Relaxed surfaces of Si6N7Sb (P31c)

Miller indices refer to the conventional cell with roughly a = 8.2 Å, c = 5.7 Å. A slab's termination, or an adsorbate's site, needn't be the most stable one. Unless it was free, the lattice is the bulk crystal's, which may come from another functional.

A (10-10) slab (28 N, 4 Sb and 24 Si atoms), relaxed in r2SCAN:
56
Lattice="5.6382 0 0 0 8.1186 0 0 0 28.2838" pbc="T T F"
Si 1.151 6.164 7.48
Sb 5.406 0.937 7.708
N 5.448 5.3 8.214
N 2.594 5.78 8.387
Si 4.199 6.526 8.381
N 1.184 2.834 8.519
N 4.17 2.634 8.612
Si 5.464 3.691 8.987
Si 2.624 2.628 9.339
Si 0.916 0.222 10.011
N 2.497 0.976 9.998
Si 2.463 5.6 10.107
N 4.015 6.567 10.366
N 1.119 6.601 10.581
N 2.59 3.98 10.697
N 5.405 4.044 10.754
Si 3.745 0.203 10.929
N 5.299 1.013 11.004
Si 5.393 5.72 11.212
Si 5.381 2.621 11.796
Si 2.562 3.583 12.403
N 1.155 2.635 12.809
N 3.982 2.674 12.838
N 5.284 5.947 12.937
Sb 2.399 7.998 12.937
N 2.482 4.963 13.484
Si 3.754 6.164 13.783
Si 0.94 5.549 14.113
Si 3.76 1.49 14.171
Si 0.934 2.105 14.501
N 5.301 0.903 14.8
N 2.464 1.888 15.347
Sb 5.218 3.939 15.347
N 1.163 6.733 15.446
N 3.974 6.694 15.475
Si 5.381 7.642 15.881
Si 2.561 6.68 16.487
Si 2.574 1.661 17.071
N 2.479 5.072 17.28
Si 0.926 4.263 17.355
N 2.586 8.104 17.53
N 5.409 8.039 17.587
N 3.938 2.542 17.703
N 1.196 2.507 17.918
Si 5.282 1.541 18.177
Si 3.735 4.281 18.273
N 5.316 5.035 18.285
Si 5.443 6.687 18.945
Si 2.645 7.75 19.297
N 1.351 6.693 19.671
N 4.003 6.893 19.765
N 5.413 1.721 19.896
Si 1.38 2.467 19.903
N 2.628 1.241 20.07
Sb 2.587 4.997 20.576
Si 3.97 2.105 20.804

A (10-10) slab (42 N, 6 Sb and 36 Si atoms), relaxed in r2SCAN with the first 34 atoms held:
84
Lattice="5.6382 0 0 0 8.1186 0 0 0 35.3147" pbc="T T F"
N 2.534 5.085 13.471
Si 3.819 6.268 13.774
Si 1 5.681 14.113
Si 3.819 1.621 14.171
Si 1 2.209 14.51
N 5.353 1.025 14.813
N 2.534 1.951 15.347
Sb 5.282 4.059 15.314
N 4.021 6.831 15.48
N 1.202 6.877 15.453
Si 5.42 7.769 15.897
Si 2.601 6.769 16.474
Si 2.601 1.7 17.08
N 2.534 5.142 17.123
Si 1 4.289 17.318
N 4.021 2.53 17.631
N 2.607 0 17.657
N 5.426 0 17.657
N 1.202 2.53 17.684
Si 3.819 4.289 17.996
Si 5.42 1.7 18.235
N 5.353 5.142 18.192
Si 5.42 6.769 18.84
Si 2.601 7.769 19.418
N 1.202 6.831 19.835
N 4.021 6.877 19.862
N 5.353 1.951 19.968
Sb 2.463 4.059 20.001
N 2.534 1.025 20.502
Si 3.819 2.209 20.805
Si 1 1.621 21.144
Si 3.819 5.681 21.202
Si 1 6.268 21.541
N 5.353 5.085 21.844
Si 1.212 6.283 7.477
Sb 5.469 1.047 7.702
N 5.511 5.413 8.207
N 2.658 5.895 8.379
Si 4.263 6.639 8.374
N 1.247 2.948 8.514
N 4.232 2.749 8.607
Si 5.527 3.803 8.982
Si 2.687 2.742 9.332
Si 0.979 0.337 10.006
N 2.561 1.091 9.992
Si 2.526 5.715 10.099
N 4.08 6.68 10.355
N 1.182 6.717 10.572
N 2.651 4.095 10.691
N 5.468 4.159 10.751
Si 3.809 0.316 10.92
N 5.361 1.128 10.999
Si 5.457 5.836 11.204
Si 5.442 2.735 11.794
Si 2.616 3.696 12.395
N 1.215 2.745 12.811
N 4.039 2.795 12.83
N 5.349 6.071 12.928
Sb 2.477 8.113 12.931
N 2.53 6.071 22.387
Sb 5.296 8.113 22.384
N 4.034 2.745 22.503
N 1.22 2.795 22.484
Si 5.435 3.696 22.92
Si 2.623 2.735 23.521
Si 2.638 5.836 24.111
N 2.542 1.128 24.316
Si 0.99 0.316 24.395
N 5.47 4.095 24.623
N 2.649 4.159 24.564
N 4.001 6.717 24.743
N 1.261 6.68 24.96
Si 5.345 5.715 25.216
Si 3.798 0.337 25.308
N 5.38 1.091 25.322
Si 5.506 2.742 25.982
Si 2.708 3.803 26.333
N 1.413 2.749 26.707
N 4.066 2.948 26.8
N 5.477 5.895 26.936
Si 1.444 6.639 26.941
N 2.692 5.413 27.107
Sb 2.65 1.047 27.613
Si 4.031 6.283 27.837
